Relaxed structures from a DFT study of these cases:
- a 2-atom Co cluster on bare TaC(100)
- a single Co adatom on bare TaC(100)
- a 3-atom Co cluster on bare TaC(100)
- a 4-atom Co cluster on bare TaC(100)
- a 5-atom Co cluster on bare TaC(100)
- a 6-atom Co cluster on bare TaC(100)

They can include metastable forms and reference structures, such as a clean host or a free molecule. Learned potentials proposed many of the starting structures, and made any amorphous part.

A slab (C52Co6Ta52, net moment 7.4 μB), relaxed in RPBE with the first 52 atoms held:
110
Lattice="11.3545 0 0 0 11.3545 0 0 0 25.2" pbc="T T F"
C 0 0 2
Ta 2.184 0.437 2
C 4.367 0.873 2
Ta 6.551 1.31 2
C 8.734 1.747 2
Ta 10.918 2.184 2
C 1.747 2.62 2
Ta 3.93 3.057 2
C 6.114 3.494 2
Ta 8.298 3.93 2
C 10.481 4.367 2
Ta 1.31 4.804 2
C 3.494 5.24 2
Ta 5.677 5.677 2
C 7.861 6.114 2
Ta 10.044 6.551 2
C 0.873 6.987 2
Ta 3.057 7.424 2
C 5.24 7.861 2
Ta 7.424 8.298 2
C 9.608 8.734 2
Ta 0.437 9.171 2
C 2.62 9.608 2
Ta 4.804 10.044 2
C 6.987 10.481 2
Ta 9.171 10.918 2
Ta 0 0 4.227
C 2.184 0.437 4.227
Ta 4.367 0.873 4.227
C 6.551 1.31 4.227
Ta 8.734 1.747 4.227
C 10.918 2.184 4.227
Ta 1.747 2.62 4.227
C 3.93 3.057 4.227
Ta 6.114 3.494 4.227
C 8.298 3.93 4.227
Ta 10.481 4.367 4.227
C 1.31 4.804 4.227
Ta 3.494 5.24 4.227
C 5.677 5.677 4.227
Ta 7.861 6.114 4.227
C 10.044 6.551 4.227
Ta 0.873 6.987 4.227
C 3.057 7.424 4.227
Ta 5.24 7.861 4.227
C 7.424 8.298 4.227
Ta 9.608 8.734 4.227
C 0.437 9.171 4.227
Ta 2.62 9.608 4.227
C 4.804 10.044 4.227
Ta 6.987 10.481 4.227
C 9.171 10.918 4.227
Ta 6.541 1.311 6.421
C 1.747 2.619 6.444
Ta 8.309 3.932 6.423
Ta 5.67 5.674 6.428
Ta 7.426 8.294 6.425
Ta 0.443 9.17 6.426
Ta 4.795 10.041 6.431
Ta 9.174 10.923 6.424
Ta 2.184 0.436 6.502
C 4.372 0.866 6.524
C 8.729 1.748 6.51
Ta 10.921 2.194 6.49
Ta 3.924 3.059 6.49
C 6.12 3.494 6.51
C 10.474 4.369 6.51
Ta 1.309 4.814 6.494
C 3.502 5.241 6.511
C 7.861 6.114 6.508
Ta 10.064 6.54 6.477
C 0.875 6.993 6.485
Ta 3.049 7.407 6.481
C 5.245 7.857 6.508
C 9.607 8.737 6.507
C 2.622 9.604 6.523
C 6.984 10.479 6.499
C 11.348 11.35 6.519
Ta 8.7 1.731 8.615
Ta 1.748 2.612 8.608
Ta 6.149 3.493 8.615
C 1.317 4.782 8.618
Ta 7.837 6.119 8.607
Ta 5.27 7.877 8.609
Ta 9.582 8.75 8.61
Ta 2.634 9.601 8.646
Ta 6.992 10.475 8.597
C 2.188 0.399 8.72
Ta 4.425 0.841 8.666
Ta 10.414 4.362 8.695
Ta 3.563 5.258 8.695
Ta 0.855 7.062 8.677
Ta 11.311 11.311 8.658
C 6.552 1.303 8.806
C 10.882 2.183 8.756
C 3.963 3.06 8.756
C 8.287 3.929 8.792
C 5.698 5.677 8.793
C 7.421 8.3 8.793
C 0.424 9.193 8.762
C 4.815 10.038 8.794
C 9.16 10.916 8.804
C 10.027 6.567 8.892
C 3.076 7.432 8.893
Co 2.082 0.955 10.494
Co 0.142 2.378 10.544
Co 3.327 3.014 10.544
Co 1.376 4.503 10.458
Co 10.95 6.109 10.612
Co 2.39 6.686 10.607

A slab (C52Co6Ta52, net moment 7.7 μB), relaxed in RPBE with the first 52 atoms held:
110
Lattice="11.3545 0 0 0 11.3545 0 0 0 25.2" pbc="T T F"
C 0 0 2
Ta 2.184 0.437 2
C 4.367 0.873 2
Ta 6.551 1.31 2
C 8.734 1.747 2
Ta 10.918 2.184 2
C 1.747 2.62 2
Ta 3.93 3.057 2
C 6.114 3.494 2
Ta 8.298 3.93 2
C 10.481 4.367 2
Ta 1.31 4.804 2
C 3.494 5.24 2
Ta 5.677 5.677 2
C 7.861 6.114 2
Ta 10.044 6.551 2
C 0.873 6.987 2
Ta 3.057 7.424 2
C 5.24 7.861 2
Ta 7.424 8.298 2
C 9.608 8.734 2
Ta 0.437 9.171 2
C 2.62 9.608 2
Ta 4.804 10.044 2
C 6.987 10.481 2
Ta 9.171 10.918 2
Ta 0 0 4.227
C 2.184 0.437 4.227
Ta 4.367 0.873 4.227
C 6.551 1.31 4.227
Ta 8.734 1.747 4.227
C 10.918 2.184 4.227
Ta 1.747 2.62 4.227
C 3.93 3.057 4.227
Ta 6.114 3.494 4.227
C 8.298 3.93 4.227
Ta 10.481 4.367 4.227
C 1.31 4.804 4.227
Ta 3.494 5.24 4.227
C 5.677 5.677 4.227
Ta 7.861 6.114 4.227
C 10.044 6.551 4.227
Ta 0.873 6.987 4.227
C 3.057 7.424 4.227
Ta 5.24 7.861 4.227
C 7.424 8.298 4.227
Ta 9.608 8.734 4.227
C 0.437 9.171 4.227
Ta 2.62 9.608 4.227
C 4.804 10.044 4.227
Ta 6.987 10.481 4.227
C 9.171 10.918 4.227
Ta 2.179 0.429 6.418
Ta 6.552 1.315 6.425
Ta 10.916 2.193 6.424
Ta 3.927 3.066 6.427
Ta 8.294 3.943 6.432
Ta 7.424 8.287 6.43
Ta 4.802 10.032 6.418
Ta 9.181 10.911 6.429
C 0 0.006 6.517
C 4.368 0.873 6.499
C 8.733 1.75 6.5
C 1.746 2.611 6.515
C 6.112 3.493 6.503
C 10.472 4.364 6.528
Ta 1.308 4.807 6.485
C 3.495 5.231 6.504
Ta 5.665 5.689 6.511
C 7.856 6.114 6.533
Ta 10.042 6.553 6.515
C 0.873 6.988 6.462
Ta 3.068 7.415 6.495
C 5.247 7.866 6.528
C 9.603 8.739 6.525
Ta 0.438 9.169 6.499
C 2.627 9.613 6.518
C 6.991 10.482 6.501
Ta 11.346 0.029 8.629
Ta 4.372 0.879 8.593
Ta 8.732 1.74 8.599
Ta 1.749 2.58 8.626
Ta 6.13 3.451 8.607
Ta 0.882 6.995 8.637
Ta 6.987 10.501 8.597
Ta 10.453 4.323 8.683
C 1.314 4.768 8.682
Ta 3.501 5.162 8.696
Ta 7.852 6.106 8.662
C 10.017 6.547 8.721
C 3.05 7.444 8.65
Ta 5.265 7.916 8.709
Ta 9.569 8.772 8.682
C 0.444 9.204 8.69
Ta 2.647 9.663 8.664
C 2.19 0.44 8.804
C 6.552 1.304 8.796
C 10.911 2.179 8.799
C 3.932 3.031 8.783
C 8.293 3.919 8.802
C 5.69 5.651 8.81
C 7.428 8.316 8.792
C 4.813 10.055 8.794
C 9.168 10.928 8.795
Co 1.257 5.223 10.511
Co 5.037 6.136 10.532
Co 10.548 6.652 10.535
Co 2.879 7.163 10.511
Co 0.547 8.722 10.506
Co 1.051 7 11.967
